Relaxed surfaces of BLa7Ti8Sb8O48 (P3)

Miller indices refer to the conventional cell with roughly a = 10.4 Å, c = 10.4 Å. A slab's termination, or an adsorbate's site, needn't be the most stable one. Unless it was free, the lattice is the bulk crystal's, which may come from another functional.

A (01-11) slab (2 B, 14 La, 96 O, 16 Sb and 16 Ti atoms), relaxed in r2SCAN with the first 56 atoms held:
144
Lattice="10.4325 0 0 5.2162 13.7713 0 0 0 28.26" pbc="T T F"
Ti 10.384 3.793 11.759
Ti 7.874 10.711 11.788
Ti 12.992 10.709 11.79
O 9.353 2.286 11.94
Ti 5.216 4.035 11.934
O 4.265 2.326 12.107
O 12.012 9.144 12.111
O 6.8 9.184 12.191
O 5.882 11.626 12.182
La 13.009 6.873 12.274
La 5.1 0.107 12.382
La 7.926 6.793 12.366
O 8.787 4.629 12.716
O 3.557 4.688 12.74
O 11.427 11.576 12.655
Sb 2.591 2.944 12.958
Sb 7.818 2.917 12.989
Sb 5.114 9.82 12.953
Sb 10.432 9.926 13.065
O 2.151 1.068 13.34
O 7.08 1.121 13.411
O 9.822 8.043 13.378
O 11.349 3.8 13.531
O 4.481 8.019 13.485
O 13.928 10.768 13.495
O 6.201 3.922 13.621
O 8.73 10.771 13.581
O 6.834 7.016 14.639
O 4.3 0.036 14.664
O 8.544 2.694 14.803
O 3.257 2.797 14.823
O 12.099 6.95 14.761
O 5.773 9.782 14.812
O 14.577 13.613 14.751
O 11.141 9.641 14.881
Ti 2.609 0.883 15.107
Ti 10.431 7.802 15.134
Ti 7.872 0.828 15.17
O 9.423 6.145 15.31
Ti 5.216 7.863 15.262
O 4.334 6.181 15.6
O 6.905 13.002 15.586
O 12.051 13.01 15.582
La 10.432 3.805 15.725
La 5.146 3.793 15.817
La 13.182 10.885 15.825
O 0.973 1.653 16
O 8.883 8.558 16.038
La 7.799 10.753 15.976
O 6.253 1.677 16.158
Sb 7.889 6.899 16.313
O 3.553 8.525 16.258
Sb 5.216 0.023 16.428
Sb 2.646 6.783 16.446
Sb 5.24 13.744 16.376
O 2.105 4.9 16.743
O 11.967 12.855 7.832
O 4.199 5.788 7.896
O 9.444 5.923 7.856
O 8.584 8.62 7.936
O 3.385 8.547 7.961
O 6.812 12.807 8.008
O 5.789 1.783 8.22
O 0.895 1.686 8.414
Ti 2.847 6.95 8.519
Ti 8.077 7.018 8.505
O 14.759 11.968 8.507
Ti 0.215 0.127 8.713
Ti 5.437 0.122 8.676
O 7.005 5.139 8.711
O 12.18 5.115 8.679
O 9.62 11.988 8.687
O 8.831 0.662 9.008
La 5.043 9.695 9.008
La 2.766 2.957 9.08
O 6.246 7.578 9.086
La 10.246 9.667 9.059
La 7.69 2.874 9.195
O 11.505 7.554 9.155
Sb 13.172 12.686 9.332
O 3.625 0.593 9.406
Sb 5.361 5.843 9.46
Sb 10.543 5.822 9.458
Sb 7.983 12.584 9.497
O 7.328 10.751 9.915
O 9.739 4.077 9.951
O 12.453 10.963 9.974
O 4.651 4.09 10.053
O 3.724 6.883 10.179
O 8.939 6.994 10.161
O 11.669 13.709 10.274
O 5.944 13.298 10.488
O 1.686 3.035 11.197
O 4.127 9.642 11.243
O 14.237 12.418 11.201
O 6.771 2.987 11.314
O 9.468 9.813 11.31
B 5.189 12.489 11.331
O 11.098 5.725 11.366
O 5.952 5.78 11.394
O 8.514 12.489 11.392
O 7.132 5.203 16.931
O 9.727 11.988 16.857
O 14.982 12.026 16.912
O 3.585 1.01 16.952
O 8.81 0.951 16.96
O 6.314 7.918 16.978
O 11.151 7.305 17.159
O 9.242 3.716 17.906
O 4.139 3.871 18.041
O 12.079 10.745 17.969
O 6.815 10.997 18.025
O 9.034 6.532 18.053
B 10.435 6.534 18.078
O 3.244 6.671 18.305
O 10.983 13.612 18.347
O 5.916 13.736 18.273
Ti 2.585 4.924 18.718
O 4.367 10.252 18.691
Ti 10.432 11.644 18.735
Ti 7.746 4.899 18.753
Ti 5.249 11.993 18.831
O 11.099 5.64 18.911
O 9.363 10.101 18.864
La 7.861 0.932 19.05
O 6.82 3.196 19.01
La 2.915 0.854 19.165
O 1.6 3.235 19.239
La 5.026 8.112 19.378
Sb 10.197 3.643 19.568
O 6.171 5.53 19.636
Sb 5.095 3.851 19.722
Sb 7.73 10.723 19.703
Sb 13.093 10.672 19.652
O 8.831 12.409 19.721
O 13.978 12.464 19.655
O 9.587 2.008 20.244
O 6.947 9.09 20.244
O 4.537 2.166 20.35
O 8.869 4.835 20.27
O 3.564 4.934 20.297
O 11.472 11.502 20.309
O 6.275 11.865 20.373
O 13.484 9.071 20.547

A (10-11) slab (2 B, 14 La, 96 O, 16 Sb and 16 Ti atoms), relaxed in r2SCAN with the first 56 atoms held:
144
Lattice="10.4325 0 0 -5.2162 13.7713 0 0 0 28.1503" pbc="T T F"
Sb 2.57 10.861 11.698
Sb -0.024 3.916 11.782
Sb 5.216 3.975 11.824
Sb -2.672 10.745 11.831
O 1.071 2.289 11.878
O 6.133 2.23 12.083
O 3.55 9.215 12.097
O 4.484 11.651 12.095
O -1.617 9.103 12.18
La 7.723 6.822 12.275
La 2.639 6.742 12.367
La 0.116 13.751 12.47
O 1.612 4.641 12.644
O 6.851 4.617 12.718
O -1.106 11.55 12.721
Ti 2.561 2.841 12.796
Ti 7.823 2.786 12.86
Ti 5.218 9.703 12.889
Ti 0 9.839 12.932
O 3.353 1.14 13.332
O 8.282 1.062 13.289
O 0.735 8.101 13.333
O 5.826 7.998 13.372
O 1.663 10.917 13.449
O -0.973 3.778 13.498
O 4.179 3.937 13.5
O -3.666 10.703 13.512
O 3.637 6.896 14.639
O 6.168 0.016 14.706
O 1.889 2.737 14.696
O -1.584 6.981 14.667
O 4.507 9.708 14.746
O -4.137 13.616 14.69
O 7.175 2.772 14.794
O -0.557 9.66 14.895
Sb 7.842 0.945 15.2
Sb 2.615 0.972 15.168
Sb 0.102 7.824 15.191
O 1.096 6.112 15.29
Sb 5.216 7.95 15.28
O 6.185 6.203 15.436
O 3.552 12.992 15.539
O -1.559 13.097 15.501
La 5.287 3.894 15.643
La 0 3.805 15.667
La -2.582 10.948 15.694
La 2.467 10.817 15.846
O 9.516 1.632 15.967
O 6.919 8.579 16.045
O 4.231 1.738 16.075
O 1.721 8.493 16.054
Ti 2.656 6.797 16.233
Ti 7.774 6.795 16.235
Ti -5.168 13.648 16.207
Ti 5.216 0.083 16.422
O 8.327 4.965 16.61
O 6.263 5.831 7.777
O 1.036 5.869 7.821
O 1.903 8.615 7.798
O 7.101 8.625 7.766
O -1.526 12.725 7.751
O 3.695 12.878 7.898
O 4.473 1.789 7.968
O -0.634 1.743 8.236
Sb 7.734 6.957 8.407
O -4.229 12.057 8.437
O 0.913 12.111 8.426
Sb 5.113 0.115 8.536
O -1.65 5.267 8.485
Sb 2.517 6.946 8.464
Sb 0.01 0.02 8.64
O 3.54 5.219 8.561
La 7.927 2.957 9.002
O -0.984 7.648 9.049
O 4.267 7.602 9.019
La 0.245 9.695 8.989
La 5.431 9.671 9
O 1.792 0.625 9.051
O 6.892 0.697 9.098
La 2.617 2.892 9.084
Ti -2.539 12.582 9.234
Ti 5.221 5.752 9.331
Ti 2.501 12.583 9.266
Ti -0.015 5.831 9.388
O 3.114 10.818 9.741
O 0.617 4.102 9.854
O 5.914 4.069 9.906
O -2.02 10.904 9.945
O 1.541 6.949 10.137
O 6.759 6.911 10.07
O -1.073 13.596 10.184
O 4.539 13.316 10.415
O 3.619 3.025 11.107
O 8.757 3.009 11.102
O 1.89 12.601 11.122
O 4.571 5.763 11.238
O 6.245 9.625 11.166
O 0.91 9.903 11.166
O -3.813 12.38 11.19
O -0.739 5.714 11.25
B 5.239 12.487 11.3
O -4.491 11.97 16.738
O 0.597 12.017 16.732
O 3.251 5.108 16.834
O 1.642 0.984 16.863
O 6.889 0.962 16.95
O 4.21 7.806 16.932
O -0.659 7.344 17.035
O 6.18 3.987 17.848
O -1.669 10.69 17.847
O 3.573 10.982 17.814
O 1.097 3.696 17.879
O 1.411 6.505 18.001
B 0.018 6.572 18.015
O 7.21 6.782 18.035
O 4.686 13.717 18.11
O -0.765 13.573 18.172
Sb 7.84 4.98 18.552
O 6.037 10.123 18.641
Sb -0.072 11.693 18.633
Sb 5.199 11.877 18.631
Sb 2.604 4.87 18.738
O 1.086 10.119 18.717
O -0.713 5.765 18.853
O 8.768 3.318 19.018
La 2.402 0.904 19.051
O 3.602 3.173 19.062
La 7.817 0.74 19.247
Ti 0.172 3.556 19.51
Ti 5.403 3.765 19.542
O 4.163 5.708 19.467
La 5.431 7.964 19.451
Ti 2.707 10.644 19.487
O -3.568 12.406 19.523
O 1.483 12.538 19.487
Ti -2.66 10.539 19.577
O 6.088 2.242 20.026
O 3.528 9.19 20.014
O 0.566 1.957 20.06
O 6.747 5.067 20.136
O 3.962 12.017 20.122
O -1.121 11.406 20.235
O 1.439 4.685 20.273
O -3.001 9.041 20.389

A (11-20) slab (2 B, 14 La, 96 O, 16 Sb and 16 Ti atoms), relaxed in r2SCAN with the first 55 atoms held:
144
Lattice="10.3934 0 0 0 18.0696 0 0 0 25.6193" pbc="T T F"
O 6.753 13.615 10.742
O 1.501 4.475 10.775
O 6.7 4.483 10.867
O 1.552 13.609 10.869
La 5.093 0.077 11.407
Ti 2.431 6.05 11.429
Sb 7.762 12.031 11.375
La 0.057 17.973 11.361
Sb 2.649 3.012 11.477
Sb 7.916 3.012 11.477
Ti 7.671 5.967 11.475
La 5.042 9.035 11.477
B 8.683 9.035 11.477
Sb 2.576 12.04 11.501
Ti 2.728 15.058 11.477
Ti 7.801 15.058 11.477
O 8.954 13.459 12.034
O 3.72 4.554 12.075
O 8.62 10.264 12.142
O 8.892 4.569 12.186
O 8.62 7.844 12.209
O 3.749 13.531 12.152
O 3.598 7.383 12.393
O 3.598 10.654 12.45
O 8.892 1.619 12.471
O 3.72 1.722 12.514
O 3.749 16.405 12.462
O 8.954 16.34 12.583
O 1.552 15.256 13.036
O 6.7 2.804 13.056
O 1.501 2.888 13.096
O 1.498 6.124 13.141
O 6.783 6.244 13.143
O 6.783 11.873 13.061
O 6.753 15.143 13.094
O 1.498 11.931 13.166
O 1.498 0.014 13.341
O 6.783 18.022 13.443
O 1.411 9.03 13.628
O 6.535 9.085 13.582
Ti 7.671 1.536 14.037
Ti 2.431 1.534 14.132
La 5.093 4.418 14.054
Sb 2.576 7.511 14.068
Sb 7.762 7.625 14.123
Ti 2.431 10.485 14.086
Ti 7.671 10.567 14.135
La 0.057 13.701 14.059
Sb 7.762 16.483 14.149
Sb 2.576 16.587 14.079
La 0.057 4.465 14.227
La 5.093 13.575 14.187
O 3.689 9.016 14.734
O 8.834 9.134 14.748
O 3.598 0.033 14.804
O 1.532 6.232 7.902
O 7.254 9.063 7.925
O 6.501 11.854 7.853
O 1.731 15.174 7.918
O 1.469 2.881 8.016
O 6.665 6.207 7.985
O 1.395 11.962 7.994
O 6.588 2.917 8.063
O 6.755 15.224 8.06
O 1.455 0.04 8.219
O 1.388 9.124 8.173
O 6.578 0.085 8.277
Ti 7.415 10.747 8.788
Ti 2.267 1.592 8.874
Ti 7.43 1.633 8.881
La 0.187 4.63 8.881
Ti 2.135 10.666 8.949
La 5.255 13.561 8.934
Sb 2.496 16.594 8.885
La 5.231 4.617 8.993
Sb 7.582 7.512 8.99
Sb 2.312 7.616 8.955
La 0.219 13.608 8.986
Sb 7.611 16.642 8.97
O 8.87 0.011 9.346
O 3.704 18.043 9.36
O 3.571 9.037 9.482
O 8.726 11.892 9.635
O 3.673 2.759 9.793
O 8.871 2.856 9.782
O 8.79 6.225 9.836
O 3.589 6.271 9.79
O 3.609 11.883 9.801
O 3.761 15.307 9.844
O 8.906 15.373 9.898
O 8.542 9 10.115
O 6.447 10.844 10.416
O 1.302 10.878 10.547
O 1.511 16.333 10.543
O 1.466 1.652 10.582
O 6.676 1.702 10.599
O 1.291 7.196 10.553
O 6.452 7.224 10.561
O 6.688 16.441 10.689
O 8.866 2.797 14.936
O 9.015 6.292 14.909
O 8.949 11.94 14.865
O 3.713 2.848 14.996
O 3.799 6.201 14.974
O 3.764 11.769 14.974
O 3.794 15.279 14.978
O 8.937 15.236 15.154
O 8.562 0.023 15.267
O 1.46 1.912 15.635
O 6.487 1.85 15.573
O 1.506 16.098 15.622
O 6.757 10.845 15.737
O 6.56 16.139 15.68
O 1.588 7.285 15.797
O 6.826 7.348 15.835
O 1.519 10.724 15.791
O 6.692 4.556 16.07
O 1.487 13.453 16.21
O 6.795 13.552 16.182
O 1.515 4.574 16.258
Sb 7.792 3.013 16.518
La 10.355 9.006 16.512
Ti 8.158 6.079 16.631
La 5.003 9.124 16.59
Sb 2.785 12.062 16.631
Sb 8.091 12.158 16.614
Ti 2.83 15.129 16.632
La 4.851 0.024 16.724
B 8.477 0.056 16.682
Sb 2.719 3.085 16.658
Ti 2.994 6.122 16.69
Ti 7.973 15.192 16.725
O 3.824 13.607 17.186
O 8.867 4.392 17.338
O 8.343 1.272 17.37
O 3.778 4.572 17.359
O 8.411 16.94 17.366
O 9.051 7.248 17.529
O 8.957 10.759 17.511
O 8.871 13.769 17.482
O 3.54 1.685 17.622
O 3.8 7.41 17.554
O 3.607 10.697 17.648
O 3.628 16.402 17.553
